Relaxed structures from a DFT study of the etch step (*Si)SiBr3 + Br2(g) → *SiBr + SiBr4(g) (Br2 breaking the last Si-Si back bond) on Si(111), with one H on each top Si atom

They can include metastable forms and reference structures, such as a clean host or a free molecule. Learned potentials proposed many of the starting structures, and made any amorphous part.

A slab (5 Br, 17 H and 55 Si atoms), relaxed in r2SCAN+rVV10 with the first 27 atoms held:
77
Lattice="11.531 0 0 -5.7655 9.9861 0 0 0 27.5" pbc="T T F"
H 1.922 1.11 6
H 5.765 1.11 6
H 9.609 1.11 6
H 0 4.438 6
H 3.844 4.438 6
H 7.687 4.438 6
H -1.922 7.767 6
H 1.922 7.767 6
H 5.766 7.767 6
Si 1.922 1.11 7.496
Si 5.765 1.11 7.496
Si 9.609 1.11 7.496
Si 0 4.438 7.496
Si 3.844 4.438 7.496
Si 7.687 4.438 7.496
Si -1.922 7.767 7.496
Si 1.922 7.767 7.496
Si 5.766 7.767 7.496
Si 0 0 8.28
Si 3.844 0 8.28
Si 7.687 0 8.28
Si -1.922 3.329 8.28
Si 1.922 3.329 8.28
Si 5.766 3.329 8.28
Si -3.844 6.657 8.28
Si 0 6.657 8.28
Si 3.844 6.657 8.28
Si 3.837 0.01 10.624
Si 7.69 0.002 10.624
Si 11.528 0.001 10.628
Si 1.922 3.331 10.638
Si 5.763 3.33 10.638
Si 9.611 3.323 10.627
Si 7.682 6.65 10.625
Si 0.011 6.656 10.623
Si 3.847 6.656 10.638
Si 0.002 2.218 11.426
Si 3.842 2.225 11.442
Si 7.687 2.217 11.418
Si -1.915 5.548 11.382
Si 1.929 5.547 11.442
Si 5.764 5.544 11.446
Si -3.843 8.87 11.39
Si -0.006 8.881 11.379
Si 3.843 8.877 11.418
Si -1.908 5.553 13.714
Si -3.84 8.86 13.726
Si -0.017 8.881 13.71
Si 0.003 2.215 13.781
Si 3.839 2.207 13.812
Si 7.689 2.216 13.77
Si 1.914 5.56 13.812
Si 5.784 5.555 13.818
Si 3.84 8.879 13.77
Si 1.912 1.069 14.527
Si 5.774 1.089 14.529
Si 9.609 1.108 14.536
Si -0.018 4.44 14.533
Si 7.733 4.438 14.513
Si -1.918 7.761 14.496
Si 1.892 7.802 14.514
Si 5.772 7.791 14.534
Si 3.848 4.44 14.573
H 1.892 0.955 16.011
H 5.785 1.015 16.02
H 9.604 1.106 16.032
H -0.092 4.474 16.023
H 7.855 4.451 15.995
H -1.894 7.755 15.988
H 1.797 7.884 15.997
H 5.812 7.86 16.021
Si 3.837 4.464 16.933
Br 2.207 3.233 17.799
Br 5.736 3.645 17.81
Br 3.601 6.499 17.77
Br 7.378 6.431 18.262
Br -3.328 8.569 18.557

A slab (5 Br, 17 H and 55 Si atoms), relaxed in r2SCAN+rVV10 with the first 27 atoms held:
77
Lattice="11.531 0 0 -5.7655 9.9861 0 0 0 27.5" pbc="T T F"
H 1.922 1.11 6
H 5.765 1.11 6
H 9.609 1.11 6
H 0 4.438 6
H 3.844 4.438 6
H 7.687 4.438 6
H -1.922 7.767 6
H 1.922 7.767 6
H 5.766 7.767 6
Si 1.922 1.11 7.496
Si 5.765 1.11 7.496
Si 9.609 1.11 7.496
Si 0 4.438 7.496
Si 3.844 4.438 7.496
Si 7.687 4.438 7.496
Si -1.922 7.767 7.496
Si 1.922 7.767 7.496
Si 5.766 7.767 7.496
Si 0 0 8.28
Si 3.844 0 8.28
Si 7.687 0 8.28
Si -1.922 3.329 8.28
Si 1.922 3.329 8.28
Si 5.766 3.329 8.28
Si -3.844 6.657 8.28
Si 0 6.657 8.28
Si 3.844 6.657 8.28
Si 3.844 0.011 10.625
Si 7.693 0.003 10.629
Si 11.525 0.003 10.628
Si 1.925 3.329 10.638
Si 5.763 3.329 10.638
Si 9.609 3.319 10.623
Si 0.012 6.654 10.623
Si 3.844 6.657 10.638
Si 7.676 6.654 10.623
Si 0.002 2.22 11.423
Si 3.845 2.225 11.447
Si 7.687 2.22 11.423
Si -1.921 5.548 11.365
Si 1.928 5.545 11.442
Si 5.761 5.545 11.442
Si -3.841 8.877 11.385
Si -0.001 8.877 11.385
Si 3.844 8.875 11.43
Si -1.921 5.533 13.695
Si -3.847 8.881 13.721
Si 0.004 8.88 13.722
Si 0 2.218 13.776
Si 3.845 2.21 13.818
Si 7.69 2.218 13.776
Si 1.915 5.553 13.81
Si 5.774 5.553 13.81
Si 3.844 8.877 13.787
Si -1.921 7.754 14.431
Si 1.911 1.088 14.535
Si 5.78 1.088 14.536
Si 9.611 1.111 14.542
Si -0.026 4.443 14.524
Si 7.716 4.443 14.524
Si 1.904 7.786 14.535
Si 5.786 7.786 14.535
Si 3.845 4.44 14.583
H -1.922 7.648 15.95
H 1.874 0.998 16.02
H 5.818 0.998 16.02
H 9.611 1.116 16.037
H -0.133 4.488 16.009
H 7.824 4.489 16.01
H 1.817 7.846 16.021
H 5.873 7.846 16.021
Si 3.846 4.441 16.94
Br -1.919 8.949 17.626
Br 2.065 3.413 17.766
Br 5.628 3.416 17.765
Br 3.844 6.496 17.775
Br 3.855 0.218 19.602

A slab (5 Br, 17 H and 55 Si atoms), relaxed in r2SCAN+rVV10 with the first 27 atoms held:
77
Lattice="11.531 0 0 -5.7655 9.9861 0 0 0 27.5" pbc="T T F"
H 1.922 1.11 6
H 5.765 1.11 6
H 9.609 1.11 6
H 0 4.438 6
H 3.844 4.438 6
H 7.687 4.438 6
H -1.922 7.767 6
H 1.922 7.767 6
H 5.766 7.767 6
Si 1.922 1.11 7.496
Si 5.765 1.11 7.496
Si 9.609 1.11 7.496
Si 0 4.438 7.496
Si 3.844 4.438 7.496
Si 7.687 4.438 7.496
Si -1.922 7.767 7.496
Si 1.922 7.767 7.496
Si 5.766 7.767 7.496
Si 0 0 8.28
Si 3.844 0 8.28
Si 7.687 0 8.28
Si -1.922 3.329 8.28
Si 1.922 3.329 8.28
Si 5.766 3.329 8.28
Si -3.844 6.657 8.28
Si 0 6.657 8.28
Si 3.844 6.657 8.28
Si -0.004 0.005 10.626
Si 3.846 0.009 10.623
Si 7.691 0.002 10.628
Si 1.924 3.33 10.639
Si 5.765 3.328 10.638
Si 9.609 3.322 10.628
Si 0.01 6.652 10.624
Si 3.844 6.656 10.638
Si 7.678 6.652 10.622
Si 0.002 2.221 11.428
Si 3.845 2.223 11.441
Si 7.687 2.218 11.428
Si -1.921 5.549 11.377
Si 1.928 5.545 11.445
Si 5.761 5.544 11.441
Si -3.842 8.876 11.375
Si -0.001 8.873 11.386
Si 3.846 8.877 11.421
Si -1.924 5.554 13.709
Si -3.84 8.873 13.706
Si -0.005 8.868 13.721
Si 0.001 2.22 13.785
Si 3.846 2.204 13.808
Si 7.688 2.216 13.785
Si 1.915 5.556 13.816
Si 5.776 5.551 13.809
Si 3.848 8.878 13.773
Si 1.915 1.077 14.525
Si 5.775 1.076 14.53
Si 9.612 1.107 14.542
Si -0.031 4.449 14.526
Si 7.718 4.443 14.527
Si -1.929 7.764 14.481
Si 1.911 7.794 14.528
Si 5.788 7.788 14.523
Si 3.846 4.433 14.576
H 1.906 0.969 16.011
H 5.784 0.974 16.017
H 9.612 1.102 16.038
H -0.135 4.492 16.016
H 7.816 4.489 16.013
H -1.955 7.758 15.976
H 1.854 7.867 16.013
H 5.871 7.853 16.009
Si 3.853 4.425 16.933
Br 2.076 3.392 17.768
Br 5.631 3.394 17.773
Br 3.853 6.477 17.773
Br -0.247 6.688 18.071
Br 0.724 7.607 19.934

A slab (5 Br, 17 H and 55 Si atoms), relaxed in r2SCAN+rVV10 with the first 27 atoms held:
77
Lattice="11.531 0 0 -5.7655 9.9861 0 0 0 27.5" pbc="T T F"
H 1.922 1.11 6
H 5.765 1.11 6
H 9.609 1.11 6
H 0 4.438 6
H 3.844 4.438 6
H 7.687 4.438 6
H -1.922 7.767 6
H 1.922 7.767 6
H 5.766 7.767 6
Si 1.922 1.11 7.496
Si 5.765 1.11 7.496
Si 9.609 1.11 7.496
Si 0 4.438 7.496
Si 3.844 4.438 7.496
Si 7.687 4.438 7.496
Si -1.922 7.767 7.496
Si 1.922 7.767 7.496
Si 5.766 7.767 7.496
Si 0 0 8.28
Si 3.844 0 8.28
Si 7.687 0 8.28
Si -1.922 3.329 8.28
Si 1.922 3.329 8.28
Si 5.766 3.329 8.28
Si -3.844 6.657 8.28
Si 0 6.657 8.28
Si 3.844 6.657 8.28
Si 0.002 0 10.622
Si 3.844 0.009 10.629
Si -1.921 3.33 10.621
Si 1.927 3.331 10.637
Si 5.761 3.332 10.637
Si 0.009 6.654 10.629
Si 3.845 6.652 10.637
Si 7.681 6.653 10.629
Si 1.921 9.985 10.621
Si 0.001 2.219 11.4
Si 3.844 2.224 11.45
Si 7.689 2.218 11.399
Si 5.763 5.545 11.45
Si -1.919 5.551 11.397
Si -3.84 8.874 11.397
Si -0.002 8.875 11.397
Si 3.845 8.877 11.4
Si 1.928 5.545 11.451
Si -0.003 2.217 13.743
Si 7.694 2.215 13.741
Si -1.92 5.552 13.738
Si -3.839 8.874 13.738
Si -0.002 8.874 13.739
Si 3.846 8.882 13.742
Si 3.845 2.209 13.823
Si 1.917 5.552 13.824
Si 5.775 5.551 13.823
Si 1.899 1.093 14.524
Si 5.792 1.093 14.524
Si 9.611 1.108 14.512
Si -0.022 4.425 14.526
Si 7.716 4.422 14.522
Si -1.921 7.766 14.512
Si 1.924 7.796 14.525
Si 5.769 7.795 14.524
Si 3.846 4.437 14.601
H 1.827 1.045 16.013
H 5.867 1.045 16.013
H 9.61 1.107 16.007
H -0.098 4.387 16.014
H 7.797 4.38 16.009
H -1.922 7.766 16.008
H 1.922 7.883 16.014
H 5.773 7.888 16.012
Si 3.849 4.441 16.982
Br 3.843 2.386 17.832
Br 2.077 5.468 17.839
Br 5.633 5.461 17.825
Br 4.072 4.272 21.301
Br 5.61 5.869 21.865

A slab (1 Br, 17 H and 54 Si atoms), relaxed in r2SCAN+rVV10 with the first 27 atoms held:
72
Lattice="11.531 0 0 -5.7655 9.9861 0 0 0 27.5" pbc="T T F"
H 1.922 1.11 6
H 5.765 1.11 6
H 9.609 1.11 6
H 0 4.438 6
H 3.844 4.438 6
H 7.687 4.438 6
H -1.922 7.767 6
H 1.922 7.767 6
H 5.766 7.767 6
Si 1.922 1.11 7.496
Si 5.765 1.11 7.496
Si 9.609 1.11 7.496
Si 0 4.438 7.496
Si 3.844 4.438 7.496
Si 7.687 4.438 7.496
Si -1.922 7.767 7.496
Si 1.922 7.767 7.496
Si 5.766 7.767 7.496
Si 0 0 8.28
Si 3.844 0 8.28
Si 7.687 0 8.28
Si -1.922 3.329 8.28
Si 1.922 3.329 8.28
Si 5.766 3.329 8.28
Si -3.844 6.657 8.28
Si 0 6.657 8.28
Si 3.844 6.657 8.28
Si 0 0 10.63
Si 7.688 0 10.63
Si -1.922 3.329 10.63
Si 1.921 3.328 10.629
Si 5.767 3.328 10.629
Si -3.841 6.659 10.629
Si -0.002 6.659 10.628
Si 3.844 6.659 10.629
Si -1.922 9.983 10.628
Si 0 2.219 11.419
Si 3.844 2.218 11.41
Si 7.689 2.218 11.419
Si -1.921 5.547 11.418
Si 1.922 5.548 11.411
Si 5.767 5.548 11.41
Si -3.844 8.876 11.418
Si 0.001 8.877 11.418
Si 3.844 8.877 11.419
Si 0 2.219 13.771
Si 3.845 2.206 13.763
Si 7.688 2.219 13.771
Si -1.921 5.547 13.77
Si 1.911 5.554 13.764
Si 5.777 5.553 13.763
Si -3.843 8.876 13.77
Si 0 8.876 13.769
Si 3.844 8.877 13.772
Si 1.92 1.109 14.537
Si 5.769 1.108 14.537
Si 9.61 1.109 14.534
Si -0.001 4.435 14.537
Si 3.845 4.438 14.48
Si 7.69 4.436 14.538
Si -1.92 7.766 14.533
Si 1.923 7.769 14.537
Si 5.766 7.768 14.537
H 1.924 1.107 16.031
H 5.764 1.103 16.031
H 9.611 1.11 16.03
H -0.002 4.44 16.032
H 7.691 4.442 16.032
H -1.92 7.767 16.028
H 1.917 7.768 16.031
H 5.772 7.765 16.031
Br 3.846 4.437 16.738

A molecule (4 Br and 1 Si atoms), relaxed in r2SCAN+rVV10:
5
pbc="F F F"
Si -0.172 1.039 -0.324
Br 1.838 1.704 -0.906
Br -0.759 2.037 1.541
Br -0.289 -3.643 0.192
Br -0.618 -1.137 -0.502
